Relaxed structures: amorphous SiO2/HfO2 with an oxide layer of 75% Al and 25% In

Each slab has the added oxide between SiO2 below and HfO2 above. Learned potentials melted, quenched and relaxed it. DFT then relaxed only its middle, for up to 12 steps.

A slab (Al6Hf24In2O108Si24), relaxed in r2SCAN:
164
Lattice="10.5 0 0 0 10.5 0 0 0 29" pbc="T T F"
O 8.34 2.939 5.342
O 9.342 5.638 5.581
O 2.795 9.296 5.772
O 4.373 0.968 5.93
O 0.444 3.66 5.94
O 0.24 7.899 5.905
Si 9.357 4.074 6.028
O 2.63 5.498 6.046
O 7.881 7.636 6.302
Si 9.432 7.019 6.449
O 5.598 9.187 6.352
O 2.979 3.093 6.546
O 5.832 3.13 6.47
Si 4.148 9.952 6.477
O 5.072 6.774 6.639
Si 1.552 8.604 6.644
Si 7.42 2.819 6.75
Si 1.805 4.212 6.671
Si 4.413 2.364 6.778
Si 6.339 7.835 6.916
Si 3.541 6.37 7.094
O 8.438 3.956 7.426
O 2.469 7.542 7.509
O 0.802 9.751 7.508
O 7.462 1.465 7.683
O 9.897 6.681 7.989
O 1.189 4.68 8.128
O 3.784 10.035 8.07
O 4.423 2.023 8.366
O 3.766 5.393 8.369
O 6.7 7.83 8.494
Si 0.62 0.262 8.747
O 9.77 1.144 8.734
O 1.883 1.278 8.748
Si 3.447 0.871 8.931
Si 0.252 5.694 8.989
Si 8.202 1.289 9.138
O 7.849 10.168 9.536
Si 3.052 5.694 9.831
O 1.541 6.367 9.796
Si 7.204 8.677 9.785
O 7.518 2.351 10.106
O 9.682 5.358 10.132
O 0.577 10.071 10.216
O 3.901 0.369 10.44
O 2.879 4.19 10.45
O 8.083 7.528 10.551
O 5.849 8.943 10.611
O 4.004 6.511 10.819
Si 8.566 6.063 11.103
O 7.448 4.848 11.239
Si 7.767 3.255 11.448
Si 4.824 9.889 11.357
O 9.317 3.033 11.688
Si 0.337 10.341 11.795
Si 2.838 3.862 12.008
O 3.849 8.779 12.115
O 3.25 2.37 12.236
O 9.31 10.418 12.304
O 1.016 1.222 12.44
O 5.684 0.224 12.457
Al 4.152 6.669 12.539
O 1.085 9.051 12.454
O 6.791 2.649 12.624
O 9.158 6.376 12.573
Al 0.162 2.824 12.656
O 1.327 4.185 12.678
O 3.536 4.981 12.986
Si 2.529 8.833 13.12
Si 6.094 1.438 13.447
O 2.576 7.226 13.516
Al 2.912 1.293 13.571
O 5.399 6.735 13.71
Al 1.956 5.518 13.968
O 2.839 10.109 14.022
O 4.678 1.809 14.158
In 9.204 0.039 14.33
O 10.088 2.836 14.277
Hf 9.144 6.765 14.481
O 7.241 0.957 14.626
O 2.146 2.185 14.917
O 0.383 5.823 14.916
O 9.322 8.625 14.904
O 7.472 6.067 15.124
Si 5.881 6.398 15.212
Si 0.601 2.421 15.439
O 2.543 4.845 15.507
In 4.011 3.286 15.55
O 10.465 0.951 15.846
O 5.236 5.021 15.944
O 5.569 7.663 16.181
Al 7.088 1.296 16.412
O 5.596 2.177 16.528
Al 1.068 5.158 16.476
O 0.579 3.414 16.727
O 8.375 2.047 17.422
O 6.548 10.486 17.498
O 1.084 6.54 17.559
O 8.93 6.856 17.624
O 3.55 3.05 17.732
O 1.1 9.836 17.781
O 9.088 9.818 17.807
Hf 10.239 0.932 17.924
O 3.701 6.525 17.892
Hf 4.869 4.808 18.036
Hf 5.03 8.125 18.034
O 4.005 9.99 17.973
Hf 10.382 8.163 18.13
Hf 5.078 1.32 18.33
O 6.201 6.143 18.443
O 6.048 3.369 18.803
O 1.262 1.41 19.155
Hf 7.924 6.557 19.263
O 6.578 8.379 19.302
Hf 2.475 9.922 19.318
Hf 7.69 10.003 19.295
Hf 7.838 2.849 19.354
Hf 2.359 3.065 19.421
O 1.274 4.662 19.367
Hf 2.315 6.414 19.359
O 1.259 8.146 19.629
O 6.535 1.135 19.732
O 8.661 4.672 19.721
O 9.144 1.192 19.762
O 3.807 4.734 19.829
O 3.768 8.224 19.813
O 9.11 8.236 19.83
O 3.701 1.254 19.854
O 2.615 2.963 21.479
O 7.866 2.963 21.469
O 2.616 6.462 21.481
O 7.867 6.463 21.469
O 2.615 9.965 21.48
O 7.865 9.964 21.47
O 5.14 2.959 21.675
O 10.393 2.96 21.67
O 5.141 6.458 21.673
O 10.394 6.46 21.668
O 5.14 9.959 21.675
O 10.392 9.958 21.671
Hf 4.027 1.209 21.967
Hf 9.28 1.209 21.955
Hf 4.027 4.708 21.966
Hf 9.28 4.71 21.954
Hf 4.029 8.209 21.965
Hf 9.28 8.209 21.954
Hf 1.362 2.958 23.062
Hf 6.617 2.958 23.056
Hf 1.362 6.458 23.062
Hf 6.616 6.458 23.056
Hf 1.363 9.958 23.062
Hf 6.617 9.958 23.057
O 2.657 1.212 23.439
O 7.91 1.211 23.427
O 2.657 4.709 23.438
O 7.909 4.711 23.425
O 2.657 8.211 23.436
O 7.909 8.21 23.424
O 0.216 1.209 23.483
O 5.47 1.208 23.488
O 0.215 4.71 23.484
O 5.469 4.709 23.487
O 0.215 8.208 23.484
O 5.469 8.208 23.487

A slab (Al6Hf24In2O108Si24), relaxed in r2SCAN:
164
Lattice="10.5 0 0 0 10.5 0 0 0 29" pbc="T T F"
O 6.88 1.986 5.466
O 9.453 3.037 5.456
O 0.9 5.006 5.559
O 8.8 5.603 5.68
O 7.811 8.13 5.701
O 8.746 0.333 5.839
O 3.539 5.602 5.857
Si 8.409 1.913 6.042
O 6.226 5.941 5.959
O 4.389 0.881 6.119
Si 9.922 4.499 6.076
O 1.839 7.519 6.07
O 4.967 3.49 6.165
Si 2.026 5.938 6.323
Si 7.684 6.596 6.303
Si 5.539 1.998 6.389
O 10.185 8.838 6.388
Si 8.664 9.329 6.449
O 2.057 10.131 6.37
Si 4.941 5.082 6.476
Si 1.22 8.806 6.813
Si 3.386 0.126 7.16
O 8.416 2.32 7.613
O 10.035 4.465 7.705
O 3.985 9.291 7.846
O 5.978 1.661 7.935
O 1.813 5.718 7.924
O 7.998 6.759 7.917
O 8.048 9.364 7.97
O 4.933 5.23 8.079
O 3.024 1.074 8.403
O 1.264 8.725 8.434
O 1.68 3.224 8.502
Si 0.859 4.606 8.619
O 5.887 7.891 8.628
Si 7.259 2.281 8.728
Si 7.469 8.053 8.769
Si 4.512 8.521 9.147
Si 2.833 2.394 9.268
O 6.776 3.708 9.328
Si 5.3 4.399 9.409
O 4.189 3.226 9.528
O 10.299 0.095 9.745
O 3.601 7.324 9.758
O 7.843 1.333 9.895
Si 0.836 9.305 9.916
O 0.475 4.897 10.169
O 7.774 7.846 10.315
O 4.882 9.574 10.333
Si 9.11 0.728 10.679
O 2.299 1.93 10.71
O 5.277 5.44 10.659
O 10.356 8.197 10.72
O 2.008 9.582 10.942
Si 3.996 6.385 11.043
O 2.823 5.288 11.204
Si 8.865 8.439 11.284
Si 1.296 4.995 11.567
O 8.577 9.977 11.617
O 9.625 1.806 11.738
In 3.744 9.315 11.967
Si 2.358 2.34 12.256
O 4.162 7.326 12.348
O 1.314 3.606 12.44
O 0.731 6.074 12.565
O 3.865 2.585 12.715
O 8.774 7.576 12.684
O 1.578 1.255 13.173
Al 10.383 1.689 13.239
O 7.893 4.81 13.165
O 6.693 2.287 13.328
Al 10.48 7.356 13.282
Al 5.04 1.766 13.631
O 0.773 8.808 13.716
O 4.573 0 13.773
Al 8.035 6.382 13.83
Si 7.651 3.426 13.927
O 9.23 2.822 14.284
O 10.213 0.564 14.726
O 9.63 6.624 14.746
O 6.824 6.876 14.948
Si 0.744 9.804 14.954
O 4.726 2.101 15.396
O 7.017 3.792 15.402
O 4.677 5.387 15.596
O 4.724 8.285 15.71
O 2.254 9.878 15.657
Si 5.449 6.818 15.773
Hf 4.337 10.229 15.765
Al 5.299 3.729 15.861
O 1.325 1.975 16.139
Hf 9.933 2.279 16.121
O 0.072 8.915 16.234
Al 9.841 7.293 16.302
O 5.794 0.4 17.331
O 9.046 0.929 17.265
O 5.854 6.674 17.435
O 8.607 6.827 17.44
O 8.53 3.601 17.547
O 0.633 6.866 17.499
O 5.835 3.667 17.629
O 0.549 3.716 17.735
O 3.131 3.759 17.727
Hf 1.757 8.87 17.663
O 3.502 9.922 17.845
In 7.219 1.871 17.875
Hf 7.374 5.284 17.945
Hf 1.901 2.07 18.021
O 0.986 0.176 18.131
O 3.089 7.255 18.084
Hf 2.053 5.422 18.224
Hf 4.853 0.153 19.127
Hf 9.775 0.2 19.201
O 3.525 1.765 19.245
Hf 4.569 3.56 19.243
Hf 4.782 6.993 19.184
O 8.847 8.95 19.247
Hf 9.755 3.603 19.315
Hf 9.784 7.2 19.257
O 8.674 5.375 19.501
O 8.661 1.874 19.583
O 3.527 5.331 19.613
O 6.069 5.355 19.628
O 0.907 8.58 19.577
O 5.982 1.885 19.671
O 0.725 2.059 19.713
O 0.75 5.389 19.725
O 5.589 8.808 19.655
O 10.09 0.107 21.348
O 10.089 3.603 21.343
O 10.088 7.106 21.343
O 4.841 0.11 21.351
O 4.84 3.607 21.352
O 4.84 7.107 21.351
O 2.121 0.106 21.542
O 7.37 0.112 21.546
O 2.12 3.609 21.539
O 7.369 3.61 21.545
O 2.119 7.107 21.543
O 7.369 7.111 21.551
Hf 1.005 1.857 21.824
Hf 6.255 1.86 21.834
Hf 1.007 5.356 21.825
Hf 6.257 5.36 21.835
Hf 1.007 8.857 21.827
Hf 6.258 8.861 21.834
Hf 3.593 0.107 22.934
Hf 8.844 0.109 22.934
Hf 3.591 3.607 22.934
Hf 8.845 3.607 22.932
Hf 3.593 7.106 22.935
Hf 8.847 7.107 22.935
O 4.891 1.857 23.311
O 10.143 1.858 23.304
O 4.891 5.358 23.31
O 10.143 5.355 23.3
O 4.891 8.857 23.307
O 10.143 8.852 23.303
O 2.448 1.86 23.35
O 7.699 1.861 23.359
O 2.448 5.357 23.356
O 7.701 5.358 23.361
O 2.449 8.858 23.357
O 7.701 8.863 23.361

A slab (Al6Hf24In2O108Si24), relaxed in r2SCAN:
164
Lattice="10.5 0 0 0 10.5 0 0 0 29" pbc="T T F"
O 8.882 0.385 5.141
O 0.942 1.291 5.235
O 3.593 0.827 5.369
O 0.524 9.231 5.364
O 6.196 0.616 5.454
O 0.556 6.672 5.596
Si 10.387 0.167 5.721
O 7.774 2.646 5.934
O 2.601 3.229 5.877
Si 7.65 1.052 5.987
Si 2.325 1.642 5.978
O 9.667 4.363 6.093
O 2.803 8.039 6.101
Si 1.197 8.036 6.217
O 5.389 7.23 6.284
Si 4.857 0.524 6.352
O 7.023 5.058 6.357
Si 8.195 3.984 6.714
O 4.294 5.002 6.688
Si 0.125 5.529 6.662
Si 5.708 5.776 6.945
Si 4.173 8.086 6.961
Si 2.924 4.26 7.092
O 4.696 9.592 7.053
O 10.269 0.291 7.332
O 1.544 5.079 7.322
O 7.701 0.554 7.539
O 2.305 1.253 7.581
O 4.858 1.587 7.61
O 9.619 6.216 7.756
O 0.794 8.129 7.814
O 8.791 8.791 8.236
Si 8.999 10.402 8.242
O 8.339 3.732 8.31
Si 3.509 1.893 8.487
O 3.242 3.494 8.497
O 5.988 5.991 8.533
O 3.883 7.493 8.455
Si 9.894 7.629 8.492
Si 4.984 6.903 9.532
O 9.198 0.026 9.859
O 3.287 1.281 9.903
Si 8.628 4.044 9.888
O 10.319 7.32 9.995
O 10.253 3.977 10.17
O 5.579 8.285 10.318
O 8.255 5.597 10.352
O 4.381 5.882 10.63
O 7.802 3.004 10.809
Si 9.304 6.631 11.051
Si 8.88 9.609 11.201
O 5.183 0.526 11.436
O 2.117 4.722 11.36
Al 3.78 1.67 11.459
Si 0.537 4.443 11.535
O 8.575 8.003 11.537
Si 5.76 9.437 11.478
O 7.327 10.087 11.467
O 4.369 3.326 11.677
Si 3.718 4.838 11.713
In 6.901 1.715 11.981
O 10.226 5.781 12.071
O 9.958 10.113 12.244
O 0.285 3.287 12.608
O 2.743 1.097 12.69
O 5.344 8.847 12.903
O 3.954 5.499 13.18
O 1.016 7.96 13.551
Al 0.276 9.509 13.602
O 6.735 1.031 13.904
Si 2.445 1.216 14.231
O 9.652 1.645 14.243
Si 0.133 2.941 14.174
In 5.399 9.964 14.575
O 1.421 10.476 14.641
O 1.643 2.541 14.67
Si 3.572 5.805 14.737
O 1.924 5.816 14.801
Si 0.924 7.067 14.885
O 10.016 4.113 15.033
O 9.693 9.305 15.02
O 3.804 0.936 15.103
O 9.833 6.677 15.18
O 4.064 7.311 15.283
Hf 8.168 1.121 15.405
Al 8.542 7.968 15.588
O 7.278 9.39 15.57
O 4.151 4.687 15.718
Al 8.89 5.183 15.729
O 7.641 2.992 15.763
O 7.549 6.426 15.876
O 1.286 7.972 16.227
Hf 0.591 9.858 16.475
O 4.991 9.822 16.757
O 9.572 0.731 16.953
Hf 3.913 8.03 17.139
Hf 3.91 1.153 17.234
O 6.954 1.009 17.327
O 2.294 2.212 17.439
O 4.938 2.813 17.401
O 8.514 4.723 17.432
O 8.639 8.244 17.37
O 2.513 9.839 17.412
Al 4.268 4.588 17.476
Hf 6.933 3.111 17.587
Hf 6.934 9.486 17.637
O 3.201 6.17 17.655
Al 7.1 6.282 17.68
O 5.922 7.7 17.782
O 5.983 4.95 17.908
O 0.09 6.241 18.457
O 0.139 9.655 18.516
O 10.469 2.788 18.583
Hf 9.636 1.012 19.039
Hf 9.65 4.528 19.115
Hf 9.655 7.908 19.14
O 3.56 4.292 19.199
O 3.575 8.156 19.25
O 3.686 0.873 19.274
Hf 1.982 2.724 19.325
O 8.034 2.757 19.343
Hf 2.074 6.208 19.321
O 8.031 6.403 19.344
O 8.079 9.79 19.381
Hf 2.081 9.71 19.453
O 1.047 0.96 19.898
O 1.109 4.512 19.906
O 1.12 7.947 19.951
O 5.591 9.732 20.536
O 5.571 2.733 20.574
O 5.533 6.234 20.618
O 8.971 4.535 21.044
O 8.991 1.014 21.052
Hf 4.568 4.466 21.099
O 3.091 6.233 21.142
Hf 4.599 7.987 21.131
O 8.995 8.008 21.072
Hf 4.606 0.994 21.154
O 3.094 2.692 21.177
O 3.135 9.751 21.226
Hf 7.489 2.743 21.431
Hf 7.488 6.247 21.431
Hf 7.489 9.744 21.434
O 6.6 4.494 22.049
O 6.598 0.994 22.056
O 0.574 2.734 22.087
O 0.573 6.24 22.09
O 6.598 7.994 22.058
O 0.573 9.738 22.099
Hf 10.01 0.992 22.804
Hf 10.012 4.492 22.791
Hf 10.011 7.992 22.799
O 3.651 0.99 22.977
Hf 2.324 2.739 23.024
O 3.653 4.494 22.976
Hf 2.325 6.241 23.026
O 3.655 7.992 22.987
Hf 2.325 9.738 23.029
O 8.794 6.236 23.146
O 8.796 2.742 23.15
O 8.794 9.738 23.157
O 1.285 0.992 23.873
O 1.286 4.487 23.864
O 1.284 7.987 23.871

A slab (Al6Hf24In2O108Si24), relaxed in r2SCAN:
164
Lattice="10.5 0 0 0 10.5 0 0 0 29" pbc="T T F"
O 8.595 2.858 5.402
O 0.786 3.398 5.578
O 10.207 0.818 5.666
O 5.875 2.416 5.723
O 2.65 5.409 5.74
O 3.262 2.797 5.877
O 3.583 8.041 5.95
O 1.741 9.798 5.942
Si 10.053 2.413 6.004
O 4.184 0.282 6.162
Si 7.246 3.088 6.303
Si 2.167 3.931 6.281
Si 4.482 1.883 6.407
O 9.866 8.601 6.36
O 5.073 6.066 6.514
Si 3.209 9.513 6.537
Si 0.245 10.005 6.476
O 7.181 4.684 6.585
Si 3.532 6.531 6.554
O 7.477 7.368 6.552
Si 6.567 6.095 7.088
Si 8.673 8.107 7.384
O 10.048 2.59 7.614
O 7.49 2.323 7.712
O 2.063 4.099 7.916
O 4.572 2.184 7.996
O 2.935 6.519 8.075
O 3.147 9.309 8.14
O 0.291 10.341 8.066
O 8.343 9.506 8.179
Si 8.811 2.454 8.634
O 6.499 6.269 8.71
O 8.938 7.068 8.653
Si 2.335 5.307 8.986
Si 9.527 10.202 9.076
O 9.004 3.766 9.518
O 8.994 1.144 9.56
Si 4.647 1.716 9.56
Si 3.787 9.344 9.626
O 4.803 0.105 9.656
Si 7.688 6.746 9.7
O 1.07 5.873 9.815
O 3.497 4.88 10.007
O 4.545 7.976 9.983
O 3.219 2.1 10.256
O 9.894 9.288 10.325
O 5.928 2.304 10.43
O 6.984 7.829 10.681
O 8.085 5.691 10.827
O 2.714 9.441 10.858
Si 8.905 4.339 11.014
Si 5.469 7.636 11.28
Si 0.829 5.98 11.427
Si 3.673 5.146 11.595
O 10.276 4.788 11.741
Si 6.841 2.194 11.787
Si 2.802 2.34 11.822
O 8.09 3.235 11.839
O 4.961 6.131 11.803
Si 10.258 8.941 11.842
O 7.52 0.702 11.94
O 0.223 7.405 11.909
O 2.287 5.847 12.133
O 1.258 2.506 12.22
O 3.697 3.654 12.243
O 0.827 10.022 12.399
Si 2.446 9.973 12.366
O 3.219 0.901 12.537
O 5.319 8.696 12.46
O 8.993 9.217 12.819
O 6.061 2.437 13.136
Si 8.341 0.135 13.198
Al 0.417 2.366 13.761
O 2.804 9.186 13.766
O 9.332 1.268 13.918
In 5.405 9.595 14.215
O 10.439 3.848 14.522
O 7.379 10.385 14.519
Al 5.325 2.446 14.654
O 4.593 0.888 14.92
O 1.408 1.442 14.889
O 4.078 3.583 14.899
Al 2.802 8.103 15.283
O 2.515 6.441 15.472
Hf 2.783 0.341 15.608
Hf 8.3 1.362 15.848
O 4.288 8.942 15.789
O 6.622 2.401 15.974
Hf 3.518 4.871 16.136
Al 10.486 4.024 16.199
O 1.725 9.146 16.286
O 5.242 5.79 16.43
O 9.61 2.541 16.77
O 1.641 3.964 16.995
O 7.803 0.285 17.436
O 2.705 1.002 17.477
O 9.882 5.012 17.577
O 4.371 3.764 17.786
O 7.494 7.76 17.759
O 10.492 0.272 17.888
O 7.142 4.304 17.945
Al 0.942 9.264 17.924
O 5.226 0.672 17.994
In 0.982 2.141 17.987
O 0.082 7.688 18.026
Hf 6.089 2.571 18.078
Hf 6.219 6.148 18.073
O 4.955 7.837 18.084
Hf 6.275 9.42 18.236
Al 0.638 6.037 18.343
O 2.371 5.986 18.834
O 2.389 9.294 19.027
Hf 8.98 0.608 19.296
Hf 3.634 0.695 19.285
O 7.656 2.286 19.315
Hf 8.734 4.224 19.262
Hf 3.392 4.116 19.447
Hf 3.566 7.692 19.417
Hf 8.886 7.726 19.353
O 2.371 2.421 19.592
O 7.752 6.013 19.628
O 10.123 2.481 19.694
O 7.635 9.481 19.663
O 4.895 2.475 19.836
O 4.838 5.849 19.752
O 10.256 5.874 19.871
O 10.14 9.392 19.891
O 4.851 9.486 19.87
O 3.753 0.678 21.472
O 9.004 0.684 21.466
O 3.749 4.182 21.47
O 8.998 4.184 21.467
O 3.752 7.682 21.473
O 9.001 7.675 21.47
O 1.029 0.677 21.668
O 6.281 0.678 21.659
O 1.027 4.178 21.673
O 6.277 4.178 21.66
O 1.029 7.672 21.671
O 6.278 7.679 21.661
Hf 5.162 5.928 21.95
Hf 5.163 2.428 21.951
Hf 10.414 2.428 21.954
Hf 10.413 5.925 21.96
Hf 5.162 9.429 21.954
Hf 10.416 9.425 21.953
Hf 7.75 0.678 23.049
Hf 2.5 0.676 23.058
Hf 2.501 4.176 23.059
Hf 7.747 4.177 23.051
Hf 2.5 7.674 23.06
Hf 7.748 7.677 23.052
O 3.793 2.427 23.424
O 9.041 2.43 23.422
O 3.796 5.928 23.427
O 9.042 5.927 23.431
O 3.794 9.43 23.429
O 9.042 9.431 23.42
O 1.352 2.426 23.484
O 6.6 2.428 23.477
O 1.353 5.925 23.491
O 6.601 5.928 23.476
O 1.351 9.424 23.483
O 6.601 9.428 23.478

A slab (Al6Hf24In2O108Si24), relaxed in r2SCAN:
164
Lattice="10.5 0 0 0 10.5 0 0 0 29" pbc="T T F"
O 2.804 2.815 5.486
O 8.186 3.61 5.468
O 5.684 2.677 5.634
O 4.209 0.537 5.697
O 9.304 6.249 5.724
O 0.268 4.088 5.807
O 7.726 0.898 5.851
O 0.856 7.983 5.909
Si 4.201 2.12 6.059
Si 7.235 2.443 6.142
Si 9.264 4.665 6.141
O 6.186 9.282 6.13
O 3.549 8.567 6.217
O 8.827 8.846 6.15
Si 1.425 3.113 6.378
Si 9.853 7.605 6.46
Si 4.667 9.713 6.518
Si 7.643 9.903 6.543
O 0.707 1.694 6.772
Si 2.077 8.446 6.893
O 1.689 9.894 7.497
O 4.124 2.274 7.665
O 8.797 4.752 7.695
O 7.365 2.613 7.764
O 1.978 3.761 7.763
Si 0.971 0.713 8.055
O 2.145 7.383 8.125
O 10.065 7.369 8.087
O 4.688 10.034 8.107
O 7.71 10.076 8.154
Si 2.926 2.761 8.632
Si 7.881 3.848 8.682
O 10.11 0.345 8.817
O 1.993 1.491 9.062
Si 0.854 7.152 9.09
O 6.569 4.569 9.274
Si 8.681 10.383 9.388
Si 4.75 10.123 9.729
O 7.14 7.011 9.816
O 8.854 3.438 9.898
O 3.577 3.359 9.961
O 0.718 5.799 9.965
O 4.943 1.153 10.28
O 1.098 8.297 10.253
O 8.686 9.036 10.279
O 5.984 9.295 10.337
O 7.99 0.97 10.374
O 3.362 9.595 10.382
Si 6.583 5.655 10.485
Si 7.263 8.356 10.694
Si 4.21 2.361 11.058
O 5.153 5.882 11.134
Si 2.303 8.738 11.236
Si 8.765 3.934 11.433
Si 0.9 5.376 11.545
O 7.714 5.139 11.564
O 2.353 4.821 11.848
Si 8.346 1.099 11.947
O 10.257 4.253 11.915
O 3.116 1.75 12.084
O 5.142 3.271 12.057
O 3.089 7.577 12.093
O 9.842 0.651 12.164
O 8.155 2.702 12.338
O 7.279 8.015 12.258
O 0.551 6.564 12.613
O 1.648 9.515 12.58
Hf 4.113 5.319 12.693
O 7.137 0.515 12.925
Al 0.561 0.279 13.31
In 6.165 2.302 13.581
Si 2.928 2.066 13.668
In 6.513 9.053 13.75
O 1.488 1.558 14.05
O 5.647 5.49 13.98
Hf 2.515 8.088 14.004
O 3.238 3.61 14.079
Al 0.01 6.21 14.205
O 4.434 8.98 14.158
O 4.202 1.225 14.421
O 3.066 6.205 14.416
O 10.127 10.265 14.682
O 8.939 5.776 14.829
O 0.718 7.638 15.044
O 6.936 3.288 15.088
Al 2.552 4.727 15.318
O 0.788 4.963 15.279
O 2.582 9.752 15.324
Si 4.303 10.259 15.302
O 7.119 7.87 15.422
Hf 6.834 5.834 15.472
O 6.003 10.256 15.517
Si 9.843 0.048 16.198
Al 9.707 4.928 16.286
O 8.398 0.748 16.482
Al 0.212 7.797 16.714
Hf 7.707 2.758 16.83
O 3.285 4.229 16.808
O 9.893 3.253 16.929
O 7.962 4.792 16.913
O 9.422 9.065 16.886
Hf 7.305 9.296 16.921
O 3.992 0.023 16.989
O 5.503 6.229 17.003
Al 2.213 10.097 17.049
O 0.593 0.506 17.144
O 10.049 6.347 17.413
O 1.414 8.606 17.642
O 5.903 3.015 17.81
O 7.407 7.633 18.343
O 6.322 10.175 18.297
Hf 3.748 3.353 18.45
O 8.255 2.547 18.814
O 1.87 2.962 18.77
Hf 10.424 3.008 18.857
Hf 5.677 6.56 18.869
O 2.441 10.439 18.881
Hf 4.523 10.228 19.054
Hf 8.917 6.516 19.167
Hf 0.573 9.927 19.236
O 7.201 5.266 19.497
Hf 6.702 3.334 19.632
O 4.698 4.739 19.598
O 4.751 8.261 19.601
O 10.253 1.165 19.707
O 4.778 1.637 19.689
O 9.931 4.792 19.683
O 9.977 8.253 19.691
O 3.237 3.085 21.355
O 8.488 3.093 21.358
O 3.243 6.591 21.354
O 8.491 6.59 21.36
O 3.241 10.097 21.358
O 8.492 10.09 21.359
O 0.519 6.589 21.548
O 5.771 10.091 21.549
O 0.516 3.091 21.554
O 5.766 3.088 21.552
O 5.769 6.591 21.555
O 0.518 10.09 21.556
Hf 4.652 1.339 21.842
Hf 9.904 1.34 21.842
Hf 4.655 4.839 21.838
Hf 9.902 4.84 21.843
Hf 4.656 8.341 21.84
Hf 9.904 8.339 21.843
Hf 1.989 3.089 22.942
Hf 7.237 3.089 22.942
Hf 1.99 6.588 22.937
Hf 7.241 6.589 22.945
Hf 1.99 10.09 22.944
Hf 7.239 10.09 22.942
O 3.283 1.341 23.318
O 8.531 1.342 23.313
O 3.284 4.839 23.308
O 8.534 4.841 23.318
O 3.284 8.342 23.31
O 8.534 8.34 23.316
O 0.841 1.34 23.37
O 6.09 1.339 23.368
O 0.843 4.842 23.368
O 6.092 4.84 23.367
O 0.843 8.337 23.368
O 6.093 8.343 23.37

A slab (Al6Hf24In2O108Si24), relaxed in r2SCAN:
164
Lattice="10.5 0 0 0 10.5 0 0 0 29" pbc="T T F"
O 7.322 1.73 5.5
O 6.641 9.567 5.579
O 9.236 10.458 5.608
O 0.609 8.67 5.724
O 7.77 4.581 5.817
O 7.495 7.1 5.766
O 1.306 0.767 5.968
O 10.034 6.24 6.031
Si 7.697 0.242 6.052
O 2.22 6.694 6.225
O 4.83 7.526 6.167
Si 6.352 8.117 6.311
Si 0.179 10.134 6.263
O 3.028 2.708 6.438
Si 7.357 3.101 6.406
Si 8.454 5.959 6.408
O 4.219 4.967 6.528
Si 0.727 7.261 6.525
Si 3.73 6.478 6.792
O 5.844 3.1 7.023
Si 1.938 1.7 7.14
Si 4.263 3.494 7.194
O 8.655 2.882 7.335
O 7.672 0.173 7.686
O 0.671 2.4 7.941
O 6.643 8.289 7.894
O 0.143 10.117 7.893
O 8.443 6.073 8.041
O 0.541 7.594 8.126
O 2.887 0.908 8.227
O 3.634 6.554 8.389
Si 9.725 2.888 8.522
Si 7.491 9.409 8.695
O 3.903 3.24 8.787
Si 0.024 8.908 8.974
O 8.91 8.791 9.073
O 10.012 4.357 9.157
Si 3.534 1.778 9.49
Si 9.084 5.703 9.529
O 9.2 1.753 9.623
Si 3.563 6.78 9.971
O 6.636 9.763 9.963
O 4.942 1.261 10.149
O 3.872 8.326 10.417
O 0.747 8.989 10.377
O 7.927 5.076 10.503
O 4.785 5.884 10.551
O 9.651 6.945 10.564
O 2.404 1.753 10.664
O 2.232 6.251 10.809
Si 6.067 0.386 10.945
Si 9.042 0.977 11.065
Si 10.045 8.429 11.368
O 9.121 9.836 11.38
O 7.416 1.191 11.466
O 1.335 3.873 11.57
O 10.371 1.582 11.834
Si 1.376 2.274 11.825
Si 4.236 8.763 11.96
Si 7.716 4.871 12.078
Si 2.019 5.238 12.107
O 5.313 9.998 12.08
Si 4.855 5.847 12.166
O 6.173 5.018 12.512
O 8.202 3.454 12.699
O 3.544 5.052 12.721
O 4.857 7.407 12.676
O 2.925 9.244 12.708
O 0.126 8.302 12.847
O 8.522 6 12.965
O 1.933 1.993 13.318
O 1.089 5.709 13.323
Al 1.541 8.957 13.63
Si 8.258 6.23 14.532
Hf 7.89 3.049 14.584
Al 0.769 6.486 14.806
O 6.768 6.651 14.811
O 6.043 3.45 14.946
O 1.408 10.196 14.874
O 1.906 7.792 14.956
O 9.536 7.104 15.133
Hf 1.636 1.679 15.217
O 10.134 2.32 15.333
O 8.535 4.799 15.399
O 7.783 1.448 15.782
O 2.906 3.312 15.825
O 7.339 8.978 15.757
Al 4.706 3.761 16.003
Al 6.08 7.734 15.956
O 3.381 0.664 16.19
O 0.927 5.573 16.324
O 4.433 8.191 16.409
Hf 2.617 9.17 16.4
Al 7.149 0.017 16.455
O 4.178 5.392 16.557
Al 2.472 4.814 16.722
In 9.342 8.566 16.715
O 0.795 0.872 17.219
Hf 9.509 1.701 17.188
In 9.364 5.121 17.358
O 0.805 8.753 17.384
O 5.172 2.943 17.536
O 6.459 6.948 17.503
O 8.603 10.341 17.588
O 5.93 0.036 17.694
O 10.315 3.412 17.79
Hf 4.116 1.125 18.035
O 9.318 7.022 18.145
Hf 4.48 6.729 18.255
O 2.592 7.193 18.299
O 2.485 4.478 18.414
O 3.042 9.876 18.378
O 7.864 2.025 18.7
O 7.774 4.896 18.752
Hf 0.806 7.053 19.036
Hf 6.409 3.472 19.108
Hf 1.233 10.475 19.055
O 2.557 1.751 19.151
Hf 7.165 0.165 19.301
Hf 1.205 3.327 19.259
Hf 7.265 7.039 19.329
O 5.316 8.081 19.544
O 5.283 5.238 19.561
O 7.913 8.838 19.556
O 10.491 1.534 19.658
O 5.455 1.554 19.704
O 0.17 5.205 19.684
O 0.247 8.782 19.779
O 1.276 3.39 21.304
O 6.524 3.395 21.297
O 1.277 6.896 21.303
O 6.525 6.892 21.295
O 1.277 10.392 21.307
O 6.526 10.393 21.297
O 3.995 3.393 21.489
O 9.249 3.394 21.497
O 3.999 6.894 21.497
O 9.248 6.896 21.491
O 3.998 10.396 21.489
O 9.251 10.393 21.497
Hf 5.114 1.645 21.776
Hf 10.366 1.644 21.788
Hf 5.112 5.143 21.778
Hf 10.362 5.146 21.782
Hf 5.115 8.645 21.776
Hf 10.367 8.644 21.787
Hf 2.528 3.392 22.886
Hf 7.776 3.393 22.883
Hf 2.528 6.893 22.887
Hf 7.775 6.893 22.882
Hf 2.533 10.393 22.888
Hf 7.778 10.392 22.883
O 6.482 1.646 23.25
O 1.234 1.645 23.264
O 3.678 1.644 23.305
O 8.923 1.643 23.309
O 1.231 5.148 23.255
O 3.673 5.139 23.307
O 6.478 5.144 23.254
O 8.921 5.146 23.306
O 1.236 8.643 23.262
O 3.679 8.647 23.306
O 6.483 8.645 23.251
O 8.925 8.641 23.31
